Relaxed structures from a DFT study of these cases:
- Zn in place of one Ti atom 1.3 Å below the Al-terminated Al3Ti(110) surface
- Zn in place of one Ti atom 4.0 Å below the Al-terminated Al3Ti(110) surface

They can include metastable forms, forms that only their symmetry keeps from distorting, and reference structures, such as a clean host or a free molecule. Many lattices were held, and may come from another functional. Learned potentials proposed many of the starting structures, and made any amorphous part.

A slab (42 Al, 11 Ti and 1 Zn atoms), relaxed in rev-vdW-DF2 with the first 18 atoms held:
54
Lattice="9.1961 0 0 -4.0263 7.6053 0 0 0 24.3" pbc="T T F"
Al 4.598 0 5.5
Al 6.992 1.268 5.5
Al 0.191 2.535 5.5
Al 2.585 3.803 5.5
Al 4.979 5.07 5.5
Al -1.823 6.338 5.5
Ti 0 0 6.854
Al 2.394 1.268 6.854
Ti 4.789 2.535 6.854
Al -2.013 3.803 6.854
Ti 0.381 5.07 6.854
Al 2.776 6.338 6.854
Al 4.598 0 8.209
Al 6.992 1.268 8.209
Al 0.191 2.535 8.209
Al 2.585 3.803 8.209
Al 4.979 5.07 8.209
Al -1.823 6.338 8.209
Ti 2.389 1.265 9.625
Al 4.788 2.534 9.57
Ti -2.009 3.805 9.625
Al 0.385 5.072 9.563
Al 5.165 7.603 9.563
Ti 2.775 6.337 9.672
Al 6.991 1.262 10.935
Al 0.19 2.534 10.928
Al 2.585 3.806 10.935
Al 4.974 5.072 10.935
Al -1.823 6.337 10.927
Al 0.575 7.603 10.935
Al 2.39 1.265 12.313
Ti 4.786 2.534 12.285
Al -2.013 3.803 12.313
Ti 0.379 5.069 12.252
Ti 5.168 7.605 12.252
Al 2.774 6.337 12.48
Al 4.565 0.003 13.643
Al 7.002 1.295 13.643
Al 0.188 2.534 13.619
Al 2.569 3.774 13.643
Al 5.007 5.063 13.643
Al -1.825 6.336 13.619
Ti 2.372 1.256 15.024
Ti -2 3.81 15.024
Al 4.784 2.533 15.128
Al 0.461 5.112 15.113
Al 5.08 7.558 15.112
Zn 2.77 6.335 16.151
Al 0.185 2.531 16.257
Al -1.829 6.336 16.257
Al 4.512 0.123 16.429
Al 6.927 1.401 16.428
Al 2.638 3.662 16.429
Al 5.053 4.942 16.429

A slab (42 Al, 11 Ti and 1 Zn atoms), relaxed in rev-vdW-DF2 with the first 18 atoms held:
54
Lattice="9.1961 0 0 -4.0263 7.6053 0 0 0 24.3" pbc="T T F"
Al 4.598 0 5.5
Al 6.992 1.268 5.5
Al 0.191 2.535 5.5
Al 2.585 3.803 5.5
Al 4.979 5.07 5.5
Al -1.823 6.338 5.5
Ti 0 0 6.854
Al 2.394 1.268 6.854
Ti 4.789 2.535 6.854
Al -2.013 3.803 6.854
Ti 0.381 5.07 6.854
Al 2.776 6.338 6.854
Al 4.598 0 8.209
Al 6.992 1.268 8.209
Al 0.191 2.535 8.209
Al 2.585 3.803 8.209
Al 4.979 5.07 8.209
Al -1.823 6.338 8.209
Al 0.003 0.001 9.565
Ti 2.386 1.263 9.628
Al 4.788 2.535 9.633
Ti -2.006 3.806 9.628
Al 0.378 5.068 9.565
Ti 2.775 6.338 9.676
Al 7.015 1.275 10.915
Al 2.56 3.794 10.915
Al 4.998 5.085 10.915
Al 0.551 7.59 10.915
Al 0.19 2.534 10.95
Al -1.823 6.337 10.95
Al 2.391 1.266 12.345
Al -2.012 3.803 12.346
Ti 0.409 5.085 12.28
Al 2.774 6.337 12.332
Ti 5.139 7.589 12.28
Zn 4.788 2.534 12.573
Al 7.031 1.25 13.699
Al 0.189 2.534 13.651
Al 2.542 3.818 13.699
Al 4.986 5.112 13.7
Al -1.825 6.338 13.651
Al 0.561 7.561 13.7
Ti 2.773 6.337 15.004
Ti 2.385 1.262 15.107
Ti -2.008 3.805 15.107
Al 0 0 15.196
Al 0.376 5.068 15.196
Al 4.786 2.534 15.441
Al 6.996 1.25 16.335
Al 0.188 2.533 16.309
Al 2.575 3.818 16.335
Al 4.967 5.083 16.335
Al -1.825 6.336 16.309
Al 0.579 7.589 16.335
